Relaxed structures: Pnnm OsAs2(010) on Fd-3m Si(110)

4 cells of OsAs2(010) on 3 of Si(110), with [100] along [001]; the film is strained by +0.4% and −4.9% in the plane and +0.7% along its normal. The learned potential PET-MAD placed the film on the substrate, for up to three pairs of terminations. DFT then relaxed up to 6 Å on each side of the interface, with the rest of the substrate held and the rest of the film rigid, and the same atoms of each slab alone.

The interface (64 As, 6 H, 32 Os and 72 Si atoms), relaxed in r2SCAN+rVV10:
174
Lattice="0 5.431 0 -11.5209 0 0 0 0 61.44" pbc="T T F"
H -11.513 2.223 6.973
H -7.673 2.223 6.973
H -3.832 2.223 6.973
H -9.589 4.58 6.973
H -5.749 4.58 6.973
H -1.909 4.58 6.973
Si -9.593 0.02 8.189
Si -5.753 0.02 8.189
Si -1.913 0.02 8.189
Si -11.513 1.355 8.19
Si -7.672 1.355 8.19
Si -3.832 1.355 8.19
Si -11.515 2.723 10.089
Si -7.675 2.723 10.089
Si -3.834 2.723 10.089
Si -9.594 4.077 10.088
Si -5.754 4.077 10.088
Si -1.914 4.077 10.088
Si -9.599 0.004 12.003
Si -5.758 0.004 12.003
Si -1.918 0.004 12.003
Si -11.517 1.359 12.002
Si -7.677 1.359 12.002
Si -3.836 1.359 12.002
Si -7.681 2.716 13.917
Si -3.84 2.716 13.917
Si 0 2.716 13.917
Si -9.601 4.073 13.917
Si -5.76 4.073 13.917
Si -1.92 4.073 13.917
Si -9.601 0 15.837
Si -5.76 0 15.837
Si -1.92 0 15.837
Si -7.681 1.358 15.837
Si -3.84 1.358 15.837
Si 0 1.358 15.837
Si -7.681 2.716 17.757
Si -3.84 2.716 17.757
Si 0 2.716 17.757
Si -9.601 4.073 17.757
Si -5.76 4.073 17.757
Si -1.92 4.073 17.757
Si -9.601 0 19.677
Si -5.76 0 19.677
Si -1.92 0 19.677
Si -7.681 1.358 19.677
Si -3.84 1.358 19.677
Si 0 1.358 19.677
Si -7.681 2.716 21.597
Si -3.84 2.716 21.597
Si 0 2.716 21.597
Si -9.601 4.073 21.597
Si -5.76 4.073 21.597
Si -1.92 4.073 21.597
Si -9.601 0 23.517
Si -5.76 0 23.517
Si -1.92 0 23.517
Si -7.681 1.358 23.517
Si -3.84 1.358 23.517
Si 0 1.358 23.517
Si -11.477 2.724 25.417
Si -7.682 2.713 25.447
Si -3.837 2.756 25.377
Si -1.889 4.054 25.427
Si -9.571 4.114 25.504
Si -5.777 4.092 25.465
Si -3.798 1.304 27.184
Si -11.512 1.315 27.287
Si -1.899 5.393 27.347
Si -5.733 0.028 27.401
Si -7.658 1.418 27.415
Si -9.568 0.007 27.507
Si -3.744 2.744 28.957
Si -0.083 2.76 29.089
Si -7.517 2.934 29.251
Si -5.526 4.193 29.386
Si -1.947 4.168 29.362
Si -9.724 4.153 29.54
As -9.35 1.334 30.863
As -3.633 1.412 30.914
As -6.643 1.432 31.024
As -0.602 1.389 30.994
Os -5.121 5.078 31.635
Os -2.147 5.056 31.622
Os -10.734 4.975 31.784
Os -7.956 4.972 31.874
As -3.619 3.264 32.544
As -9.368 3.121 32.615
As -6.473 3.23 32.644
As -0.718 3.238 32.598
As -10.828 0.459 34.033
As -5.033 0.498 33.993
As -2.177 0.503 33.979
As -7.925 0.454 34.056
Os -3.611 2.318 34.844
Os -9.378 2.256 34.875
Os -6.473 2.29 34.872
Os -0.742 2.303 34.862
As -10.808 4.083 35.711
As -7.938 4.063 35.718
As -5.046 4.114 35.691
As -2.171 4.118 35.682
As -9.371 1.383 37.134
As -6.491 1.383 37.134
As -3.611 1.383 37.134
As -0.731 1.383 37.134
Os -10.812 4.997 37.972
Os -7.932 4.997 37.972
Os -5.052 4.997 37.972
Os -2.171 4.997 37.972
As -9.372 3.181 38.811
As -6.492 3.181 38.811
As -3.611 3.181 38.811
As -0.731 3.181 38.811
As -10.811 0.464 40.252
As -7.931 0.464 40.252
As -5.051 0.464 40.252
As -2.171 0.464 40.252
Os -9.371 2.281 41.091
Os -6.491 2.281 41.091
Os -3.611 2.281 41.091
Os -0.731 2.281 41.091
As -10.811 4.098 41.931
As -7.931 4.098 41.931
As -5.051 4.098 41.931
As -2.171 4.098 41.931
As -9.371 1.383 43.372
As -6.491 1.383 43.372
As -3.611 1.383 43.372
As -0.731 1.383 43.372
Os -10.812 4.997 44.21
Os -7.932 4.997 44.21
Os -5.052 4.997 44.21
Os -2.171 4.997 44.21
As -9.372 3.181 45.049
As -6.492 3.181 45.049
As -3.611 3.181 45.049
As -0.731 3.181 45.049
As -10.811 0.464 46.49
As -7.931 0.464 46.49
As -5.051 0.464 46.49
As -2.171 0.464 46.49
Os -9.371 2.281 47.329
Os -6.491 2.281 47.329
Os -3.611 2.281 47.329
Os -0.731 2.281 47.329
As -10.811 4.098 48.169
As -7.931 4.098 48.169
As -5.051 4.098 48.169
As -2.171 4.098 48.169
As -9.369 1.359 49.592
As -6.488 1.359 49.592
As -3.608 1.359 49.592
As -0.728 1.359 49.592
Os -10.809 5.004 50.435
Os -7.929 5.004 50.435
Os -5.049 5.004 50.435
Os -2.168 5.004 50.435
As -9.368 3.179 51.261
As -6.488 3.179 51.261
As -3.608 3.179 51.261
As -0.728 3.179 51.261
As -10.807 0.489 52.745
As -7.927 0.489 52.745
As -5.047 0.489 52.745
As -2.166 0.489 52.745
Os -9.371 2.346 53.435
Os -6.491 2.346 53.435
Os -3.61 2.346 53.435
Os -0.73 2.346 53.435
As -10.809 4.059 54.496
As -7.929 4.059 54.496
As -5.049 4.059 54.496
As -2.169 4.059 54.496

The strained slab of Pnnm OsAs2(010) alone (64 As and 32 Os atoms), relaxed in r2SCAN+rVV10:
96
Lattice="0 5.431 0 -11.5209 0 0 0 0 38.4" pbc="T T F"
As -9.293 1.389 7.353
As -6.413 1.389 7.354
As -3.533 1.389 7.352
As -0.652 1.389 7.354
Os -10.733 5.089 8.418
Os -7.854 5.089 8.418
Os -4.972 5.089 8.418
Os -2.093 5.089 8.418
As -9.293 3.212 9.102
As -6.413 3.213 9.102
As -3.533 3.212 9.102
As -0.652 3.213 9.102
As -10.734 0.502 10.584
As -7.853 0.502 10.584
As -4.973 0.502 10.584
As -2.093 0.502 10.584
Os -9.293 2.306 11.411
Os -6.413 2.306 11.411
Os -3.533 2.306 11.411
Os -0.653 2.306 11.411
As -10.734 4.099 12.251
As -7.854 4.099 12.251
As -4.973 4.099 12.251
As -2.093 4.099 12.251
As -9.296 1.401 13.683
As -6.416 1.401 13.683
As -3.535 1.401 13.683
As -0.655 1.401 13.683
Os -10.737 5.015 14.521
Os -7.857 5.015 14.521
Os -4.976 5.015 14.521
Os -2.096 5.015 14.521
As -9.296 3.199 15.36
As -6.416 3.199 15.36
As -3.536 3.199 15.36
As -0.656 3.199 15.36
As -10.736 0.483 16.801
As -7.856 0.483 16.801
As -4.976 0.483 16.801
As -2.095 0.483 16.801
Os -9.296 2.299 17.64
Os -6.416 2.299 17.64
Os -3.535 2.299 17.64
Os -0.655 2.299 17.64
As -10.736 4.116 18.48
As -7.856 4.116 18.48
As -4.976 4.116 18.48
As -2.095 4.116 18.48
As -9.296 1.401 19.921
As -6.416 1.401 19.921
As -3.535 1.401 19.921
As -0.655 1.401 19.921
Os -10.737 5.015 20.759
Os -7.857 5.015 20.759
Os -4.976 5.015 20.759
Os -2.096 5.015 20.759
As -9.296 3.199 21.598
As -6.416 3.199 21.598
As -3.536 3.199 21.598
As -0.656 3.199 21.598
As -10.736 0.483 23.039
As -7.856 0.483 23.039
As -4.976 0.483 23.039
As -2.095 0.483 23.039
Os -9.296 2.299 23.878
Os -6.416 2.299 23.878
Os -3.535 2.299 23.878
Os -0.655 2.299 23.878
As -10.736 4.116 24.718
As -7.856 4.116 24.718
As -4.976 4.116 24.718
As -2.095 4.116 24.718
As -9.293 1.377 26.141
As -6.413 1.377 26.141
As -3.533 1.377 26.141
As -0.653 1.377 26.141
Os -10.734 5.023 26.984
Os -7.854 5.023 26.984
Os -4.973 5.023 26.984
Os -2.093 5.023 26.984
As -9.293 3.198 27.81
As -6.413 3.198 27.81
As -3.533 3.198 27.81
As -0.652 3.198 27.81
As -10.732 0.508 29.294
As -7.852 0.508 29.294
As -4.971 0.508 29.294
As -2.091 0.508 29.294
Os -9.296 2.364 29.984
Os -6.415 2.364 29.984
Os -3.535 2.364 29.984
Os -0.655 2.364 29.984
As -10.734 4.077 31.045
As -7.854 4.077 31.045
As -4.974 4.077 31.045
As -2.093 4.077 31.045
